Relaxed structures: BaGaAlSe4

Biaxial strain was applied to BaGaAlSe4 in the (001) plane. Positive strain is tensile. Indices refer to the conventional cell of the ordered crystal (P4/nbm). The atoms and the rest of the lattice relaxed, so that the only stress is the imposed one.

BaGaAlSe4 (P4/nbm), relaxed in HSE06 (our DFT code):
{"group": "P4/nbm", "origin": 2, "cell": {"a": 8.12, "c": 6.24}, "sites": [["Al", "2c", 0.25, 0.75, 0], ["Ba", "2a", 0.25, 0.25, 0], ["Ga", "2d", 0.25, 0.75, 0.5], ["Se", "8m", 0.0897, 0.5897, 0.2465]]}

BaGaAlSe4 (P4/nbm), relaxed in rVV10 (our DFT code):
{"group": "P4/nbm", "origin": 2, "cell": {"a": 8.104, "c": 6.295}, "sites": [["Al", "2c", 0.25, 0.75, 0], ["Ba", "2a", 0.25, 0.25, 0], ["Ga", "2d", 0.25, 0.75, 0.5], ["Se", "8m", 0.086, 0.586, 0.2469]]}

BaGaAlSe4 (P4/nbm), relaxed in optPBE-vdW (VASP):
{"group": "P4/nbm", "origin": 2, "cell": {"a": 8.145, "c": 6.307}, "sites": [["Al", "2c", 0.25, 0.75, 0], ["Ba", "2a", 0.25, 0.25, 0], ["Ga", "2d", 0.25, 0.75, 0.5], ["Se", "8m", 0.0874, 0.5874, 0.2462]]}

BaGaAlSe4 (P4/nbm), relaxed in r2SCAN+D3(BJ)-ATM+SOC (our DFT code):
{"group": "P4/nbm", "origin": 2, "cell": {"a": 8.051, "c": 6.205}, "sites": [["Al", "2c", 0.25, 0.75, 0], ["Ba", "2a", 0.25, 0.25, 0], ["Ga", "2d", 0.25, 0.75, 0.5], ["Se", "8m", 0.0882, 0.5882, 0.2479]]}

BaGaAlSe4 (P4/nbm), -1.5% biaxial strain in the (001) plane, relaxed in HSE06 (our DFT code):
{"group": "P4/nbm", "origin": 2, "cell": {"a": 7.998, "c": 6.274}, "sites": [["Al", "2c", 0.25, 0.75, 0], ["Ba", "2a", 0.25, 0.25, 0], ["Ga", "2d", 0.25, 0.75, 0.5], ["Se", "8m", 0.0881, 0.5881, 0.2471]]}

BaGaAlSe4 (P4/nbm), -1.5% biaxial strain in the (001) plane, relaxed in PBEsol (GPAW):
{"group": "P4/nbm", "origin": 2, "cell": {"a": 7.86, "c": 6.239}, "sites": [["Al", "2c", 0.25, 0.75, 0], ["Ba", "2a", 0.25, 0.25, 0], ["Ga", "2d", 0.25, 0.75, 0.5], ["Se", "8m", 0.0834, 0.5834, 0.2481]]}

BaGaAlSe4 (P4/nbm), -1.5% biaxial strain in the (001) plane, relaxed in r2SCAN (our DFT code):
{"group": "P4/nbm", "origin": 2, "cell": {"a": 7.993, "c": 6.268}, "sites": [["Al", "2c", 0.25, 0.75, 0], ["Ba", "2a", 0.25, 0.25, 0], ["Ga", "2d", 0.25, 0.75, 0.5], ["Se", "8m", 0.0879, 0.5879, 0.248]]}

BaGaAlSe4 (P4/nbm), -1.5% biaxial strain in the (001) plane, relaxed in rVV10 (our DFT code):
{"group": "P4/nbm", "origin": 2, "cell": {"a": 7.982, "c": 6.34}, "sites": [["Al", "2c", 0.25, 0.75, 0], ["Ba", "2a", 0.25, 0.25, 0], ["Ga", "2d", 0.25, 0.75, 0.5], ["Se", "8m", 0.0845, 0.5845, 0.2477]]}

BaGaAlSe4 (P4/nbm), -1.5% biaxial strain in the (001) plane, relaxed in r2SCAN+D3(BJ)-ATM+SOC (our DFT code):
{"group": "P4/nbm", "origin": 2, "cell": {"a": 7.93, "c": 6.244}, "sites": [["Al", "2c", 0.25, 0.75, 0], ["Ba", "2a", 0.25, 0.25, 0], ["Ga", "2d", 0.25, 0.75, 0.5], ["Se", "8m", 0.0866, 0.5866, 0.2487]]}

BaGaAlSe4 (P4/nbm), -1.5% biaxial strain in the (001) plane, relaxed in rev-vdW-DF2 (CP2K):
{"group": "P4/nbm", "origin": 2, "cell": {"a": 8.005, "c": 6.313}, "sites": [["Al", "2c", 0.25, 0.75, 0], ["Ba", "2a", 0.25, 0.25, 0], ["Ga", "2d", 0.25, 0.75, 0.5], ["Se", "8m", 0.0853, 0.5853, 0.2473]]}

BaGaAlSe4 (P4/nbm), -0.75% biaxial strain in the (001) plane, relaxed in HSE06 (our DFT code):
{"group": "P4/nbm", "origin": 2, "cell": {"a": 8.059, "c": 6.256}, "sites": [["Al", "2c", 0.25, 0.75, 0], ["Ba", "2a", 0.25, 0.25, 0], ["Ga", "2d", 0.25, 0.75, 0.5], ["Se", "8m", 0.0889, 0.5889, 0.2468]]}

BaGaAlSe4 (P4/nbm), -0.75% biaxial strain in the (001) plane, relaxed in PBEsol (GPAW):
{"group": "P4/nbm", "origin": 2, "cell": {"a": 7.919, "c": 6.219}, "sites": [["Al", "2c", 0.25, 0.75, 0], ["Ba", "2a", 0.25, 0.25, 0], ["Ga", "2d", 0.25, 0.75, 0.5], ["Se", "8m", 0.0842, 0.5842, 0.2477]]}

BaGaAlSe4 (P4/nbm), -0.75% biaxial strain in the (001) plane, relaxed in r2SCAN (our DFT code):
{"group": "P4/nbm", "origin": 2, "cell": {"a": 8.054, "c": 6.249}, "sites": [["Al", "2c", 0.25, 0.75, 0], ["Ba", "2a", 0.25, 0.25, 0], ["Ga", "2d", 0.25, 0.75, 0.5], ["Se", "8m", 0.0887, 0.5887, 0.2476]]}

BaGaAlSe4 (P4/nbm), -0.75% biaxial strain in the (001) plane, relaxed in rVV10 (our DFT code):
{"group": "P4/nbm", "origin": 2, "cell": {"a": 8.043, "c": 6.317}, "sites": [["Al", "2c", 0.25, 0.75, 0], ["Ba", "2a", 0.25, 0.25, 0], ["Ga", "2d", 0.25, 0.75, 0.5], ["Se", "8m", 0.0853, 0.5853, 0.2473]]}

BaGaAlSe4 (P4/nbm), -0.75% biaxial strain in the (001) plane, relaxed in r2SCAN+D3(BJ)-ATM+SOC (our DFT code):
{"group": "P4/nbm", "origin": 2, "cell": {"a": 7.99, "c": 6.224}, "sites": [["Al", "2c", 0.25, 0.75, 0], ["Ba", "2a", 0.25, 0.25, 0], ["Ga", "2d", 0.25, 0.75, 0.5], ["Se", "8m", 0.0874, 0.5874, 0.2483]]}

BaGaAlSe4 (P4/nbm), -0.75% biaxial strain in the (001) plane, relaxed in rev-vdW-DF2 (CP2K):
{"group": "P4/nbm", "origin": 2, "cell": {"a": 8.066, "c": 6.293}, "sites": [["Al", "2c", 0.25, 0.75, 0], ["Ba", "2a", 0.25, 0.25, 0], ["Ga", "2d", 0.25, 0.75, 0.5], ["Se", "8m", 0.0861, 0.5861, 0.2469]]}

BaGaAlSe4 (P4/nbm), +0.75% biaxial strain in the (001) plane, relaxed in HSE06 (our DFT code):
{"group": "P4/nbm", "origin": 2, "cell": {"a": 8.18, "c": 6.223}, "sites": [["Al", "2c", 0.25, 0.75, 0], ["Ba", "2a", 0.25, 0.25, 0], ["Ga", "2d", 0.25, 0.75, 0.5], ["Se", "8m", 0.0905, 0.5905, 0.2462]]}

BaGaAlSe4 (P4/nbm), +0.75% biaxial strain in the (001) plane, relaxed in PBEsol (GPAW):
{"group": "P4/nbm", "origin": 2, "cell": {"a": 8.039, "c": 6.179}, "sites": [["Al", "2c", 0.25, 0.75, 0], ["Ba", "2a", 0.25, 0.25, 0], ["Ga", "2d", 0.25, 0.75, 0.5], ["Se", "8m", 0.0857, 0.5857, 0.2468]]}

BaGaAlSe4 (P4/nbm), +0.75% biaxial strain in the (001) plane, relaxed in r2SCAN (our DFT code):
{"group": "P4/nbm", "origin": 2, "cell": {"a": 8.176, "c": 6.213}, "sites": [["Al", "2c", 0.25, 0.75, 0], ["Ba", "2a", 0.25, 0.25, 0], ["Ga", "2d", 0.25, 0.75, 0.5], ["Se", "8m", 0.0902, 0.5902, 0.247]]}

BaGaAlSe4 (P4/nbm), +0.75% biaxial strain in the (001) plane, relaxed in rVV10 (our DFT code):
{"group": "P4/nbm", "origin": 2, "cell": {"a": 8.164, "c": 6.274}, "sites": [["Al", "2c", 0.25, 0.75, 0], ["Ba", "2a", 0.25, 0.25, 0], ["Ga", "2d", 0.25, 0.75, 0.5], ["Se", "8m", 0.0867, 0.5867, 0.2465]]}

BaGaAlSe4 (P4/nbm), +0.75% biaxial strain in the (001) plane, relaxed in r2SCAN+D3(BJ)-ATM+SOC (our DFT code):
{"group": "P4/nbm", "origin": 2, "cell": {"a": 8.111, "c": 6.187}, "sites": [["Al", "2c", 0.25, 0.75, 0], ["Ba", "2a", 0.25, 0.25, 0], ["Ga", "2d", 0.25, 0.75, 0.5], ["Se", "8m", 0.0889, 0.5889, 0.2476]]}

BaGaAlSe4 (P4/nbm), +0.75% biaxial strain in the (001) plane, relaxed in rev-vdW-DF2 (CP2K):
{"group": "P4/nbm", "origin": 2, "cell": {"a": 8.188, "c": 6.255}, "sites": [["Al", "2c", 0.25, 0.75, 0], ["Ba", "2a", 0.25, 0.25, 0], ["Ga", "2d", 0.25, 0.75, 0.5], ["Se", "8m", 0.0877, 0.5877, 0.2461]]}

BaGaAlSe4 (P4/nbm), +1.5% biaxial strain in the (001) plane, relaxed in HSE06 (our DFT code):
{"group": "P4/nbm", "origin": 2, "cell": {"a": 8.241, "c": 6.208}, "sites": [["Al", "2c", 0.25, 0.75, 0], ["Ba", "2a", 0.25, 0.25, 0], ["Ga", "2d", 0.25, 0.75, 0.5], ["Se", "8m", 0.0913, 0.5913, 0.2459]]}

BaGaAlSe4 (P4/nbm), +1.5% biaxial strain in the (001) plane, relaxed in PBEsol (GPAW):
{"group": "P4/nbm", "origin": 2, "cell": {"a": 8.099, "c": 6.161}, "sites": [["Al", "2c", 0.25, 0.75, 0], ["Ba", "2a", 0.25, 0.25, 0], ["Ga", "2d", 0.25, 0.75, 0.5], ["Se", "8m", 0.0865, 0.5865, 0.2465]]}

BaGaAlSe4 (P4/nbm), +1.5% biaxial strain in the (001) plane, relaxed in r2SCAN (our DFT code):
{"group": "P4/nbm", "origin": 2, "cell": {"a": 8.237, "c": 6.196}, "sites": [["Al", "2c", 0.25, 0.75, 0], ["Ba", "2a", 0.25, 0.25, 0], ["Ga", "2d", 0.25, 0.75, 0.5], ["Se", "8m", 0.091, 0.591, 0.2467]]}

BaGaAlSe4 (P4/nbm), +1.5% biaxial strain in the (001) plane, relaxed in rVV10 (our DFT code):
{"group": "P4/nbm", "origin": 2, "cell": {"a": 8.225, "c": 6.254}, "sites": [["Al", "2c", 0.25, 0.75, 0], ["Ba", "2a", 0.25, 0.25, 0], ["Ga", "2d", 0.25, 0.75, 0.5], ["Se", "8m", 0.0874, 0.5874, 0.2461]]}

BaGaAlSe4 (P4/nbm), +1.5% biaxial strain in the (001) plane, relaxed in optPBE-vdW (VASP):
{"group": "P4/nbm", "origin": 2, "cell": {"a": 8.267, "c": 6.27}, "sites": [["Al", "2c", 0.25, 0.75, 0], ["Ba", "2a", 0.25, 0.25, 0], ["Ga", "2d", 0.25, 0.75, 0.5], ["Se", "8m", 0.089, 0.589, 0.2455]]}

BaGaAlSe4 (P4/nbm), +1.5% biaxial strain in the (001) plane, relaxed in r2SCAN+D3(BJ)-ATM+SOC (our DFT code):
{"group": "P4/nbm", "origin": 2, "cell": {"a": 8.171, "c": 6.169}, "sites": [["Al", "2c", 0.25, 0.75, 0], ["Ba", "2a", 0.25, 0.25, 0], ["Ga", "2d", 0.25, 0.75, 0.5], ["Se", "8m", 0.0897, 0.5897, 0.2473]]}

BaGaAlSe4 (P4/nbm), +1.5% biaxial strain in the (001) plane, relaxed in rev-vdW-DF2 (CP2K):
{"group": "P4/nbm", "origin": 2, "cell": {"a": 8.249, "c": 6.237}, "sites": [["Al", "2c", 0.25, 0.75, 0], ["Ba", "2a", 0.25, 0.25, 0], ["Ga", "2d", 0.25, 0.75, 0.5], ["Se", "8m", 0.0884, 0.5884, 0.2457]]}

BaGaAlSe4 (P4/nbm), +1.5% biaxial strain in the (001) plane, other dimensions held, relaxed in HSE06 (our DFT code):
{"group": "P4/nbm", "origin": 2, "cell": {"a": 8.241, "c": 6.24}, "sites": [["Al", "2c", 0.25, 0.75, 0], ["Ba", "2a", 0.25, 0.25, 0], ["Ga", "2d", 0.25, 0.75, 0.5], ["Se", "8m", 0.0917, 0.5917, 0.2457]]}

BaGaAlSe4 (P4/nbm), +1.5% biaxial strain in the (001) plane, other dimensions held, relaxed in PBEsol (GPAW):
{"group": "P4/nbm", "origin": 2, "cell": {"a": 8.099, "c": 6.199}, "sites": [["Al", "2c", 0.25, 0.75, 0], ["Ba", "2a", 0.25, 0.25, 0], ["Ga", "2d", 0.25, 0.75, 0.5], ["Se", "8m", 0.087, 0.587, 0.2463]]}

BaGaAlSe4 (P4/nbm), +1.5% biaxial strain in the (001) plane, other dimensions held, relaxed in r2SCAN (our DFT code):
{"group": "P4/nbm", "origin": 2, "cell": {"a": 8.237, "c": 6.231}, "sites": [["Al", "2c", 0.25, 0.75, 0], ["Ba", "2a", 0.25, 0.25, 0], ["Ga", "2d", 0.25, 0.75, 0.5], ["Se", "8m", 0.0914, 0.5914, 0.2466]]}

BaGaAlSe4 (P4/nbm), +1.5% biaxial strain in the (001) plane, other dimensions held, relaxed in rVV10 (our DFT code):
{"group": "P4/nbm", "origin": 2, "cell": {"a": 8.225, "c": 6.297}, "sites": [["Al", "2c", 0.25, 0.75, 0], ["Ba", "2a", 0.25, 0.25, 0], ["Ga", "2d", 0.25, 0.75, 0.5], ["Se", "8m", 0.0879, 0.5879, 0.2458]]}

BaGaAlSe4 (P4/nbm), +1.5% biaxial strain in the (001) plane, other dimensions held, relaxed in r2SCAN+D3(BJ)-ATM+SOC (our DFT code):
{"group": "P4/nbm", "origin": 2, "cell": {"a": 8.171, "c": 6.205}, "sites": [["Al", "2c", 0.25, 0.75, 0], ["Ba", "2a", 0.25, 0.25, 0], ["Ga", "2d", 0.25, 0.75, 0.5], ["Se", "8m", 0.0901, 0.5901, 0.2471]]}

BaGaAlSe4 (P4/nbm), +1.5% biaxial strain in the (001) plane, other dimensions held, relaxed in rev-vdW-DF2 (CP2K):
{"group": "P4/nbm", "origin": 2, "cell": {"a": 8.249, "c": 6.275}, "sites": [["Al", "2c", 0.25, 0.75, 0], ["Ba", "2a", 0.25, 0.25, 0], ["Ga", "2d", 0.25, 0.75, 0.5], ["Se", "8m", 0.0888, 0.5888, 0.2455]]}
